Relaxed crystal structures

Ba2LaRuO6 (P21), relaxed in r2SCAN:
{"group": "P2_1", "cell": {"a": 5.852, "b": 6.258, "c": 8.719, "beta": 90.64}, "sites": [["Ru", "2a", 0.2609, 0, 0.7314], ["Ba", "2a", 0.7696, 0.4943, 0.7614], ["Ba", "2a", 0.7281, 0.0406, -0.0061], ["La", "2a", 0.7591, 0.9373, 0.5063], ["O", "2a", 0.1673, 0.9496, 0.9423], ["O", "2a", 0.3736, 0.0622, 0.5186], ["O", "2a", 0.4036, 0.2708, 0.7931], ["O", "2a", 0.1002, 0.7375, 0.6581], ["O", "2a", 0.5464, 0.8454, 0.7638], ["O", "2a", 0.9831, 0.1611, 0.6774]]}

BaCaLaRuO6 (P21), relaxed in r2SCAN:
{"group": "P2_1", "cell": {"a": 5.648, "b": 6.151, "c": 8.847, "beta": 89.12}, "sites": [["Ru", "2a", 0.2337, 0, 0.7593], ["Ba", "2a", 0.8081, 0.5332, 0.8104], ["Ca", "2a", 0.718, 0.0255, -0.0454], ["La", "2a", 0.7424, 0.9949, 0.5294], ["O", "2a", 0.0981, 0.8339, 0.9295], ["O", "2a", 0.368, 0.1586, 0.5818], ["O", "2a", 0.3725, 0.2137, 0.8992], ["O", "2a", 0.0836, 0.7794, 0.6215], ["O", "2a", 0.5256, 0.8359, 0.7591], ["O", "2a", 0.9314, 0.1551, 0.7419]]}

Mg2ScRuO6 (C2), relaxed in r2SCAN:
{"group": "C2", "cell": {"a": 9.771, "b": 5.171, "c": 8.966, "beta": 108.21}, "sites": [["Ru", "4c", 0.8888, 0.5, 0.7992], ["Sc", "4c", 0.9166, -0.0025, 0.3024], ["Mg", "4c", 0.158, -0.011, 0.0529], ["Mg", "4c", 0.1564, 0.5106, 0.5507], ["O", "2a", 0, 0.3212, 0], ["O", "2b", 0, 0.8019, 0.5], ["O", "4c", 0.9934, 0.8235, 0.8498], ["O", "4c", 0.9931, 0.3606, 0.663], ["O", "4c", 0.7581, 0.2035, 0.7527], ["O", "4c", 0.7528, 0.6369, 0.9017], ["O", "4c", 0.7522, 0.6518, 0.6089]]}

Mg2ScRuO6 (Pc), relaxed in r2SCAN:
{"group": "Pc", "cell": {"a": 5.557, "b": 5.193, "c": 7.464, "beta": 94.98}, "sites": [["Ru", "2a", 0.813, 0.4976, 0.344], ["Sc", "2a", 0.2917, 0.002, 0.8527], ["Mg", "2a", 0.7101, 0.0019, 0.1431], ["Mg", "2a", 0.2314, 0.4904, 0.6417], ["O", "2a", 0.5251, 0.3164, 0.2618], ["O", "2a", 0.6648, 0.8145, 0.4006], ["O", "2a", 0.9965, 0.2045, 0.256], ["O", "2a", 0.1414, 0.6463, 0.3968], ["O", "2a", 0.8446, 0.3568, 0.5899], ["O", "2a", 0.3602, 0.8627, 0.1]]}

Mg2ScRuO6 (P-1), relaxed in r2SCAN:
{"group": "P-1", "cell": {"a": 5.55, "b": 5.186, "c": 8.983, "alpha": 89.64, "beta": 105.24, "gamma": 61.59}, "sites": [["Ru", "2i", 0.034, 0.9745, 0.1737], ["Sc", "2i", 0.0709, 0.4744, 0.6751], ["Mg", "2i", 0.4351, 0.7959, 0.5665], ["Mg", "2i", 0.4239, 0.276, 0.0746], ["O", "2i", 0.2474, 0.6849, 0.357], ["O", "2i", 0.2355, 0.1908, 0.2176], ["O", "2i", 0.2388, 0.7346, 0.0314], ["O", "2i", 0.7622, 0.8203, 0.1217], ["O", "2i", 0.7487, 0.2572, 0.27], ["O", "2i", 0.2482, 0.2351, 0.5225]]}
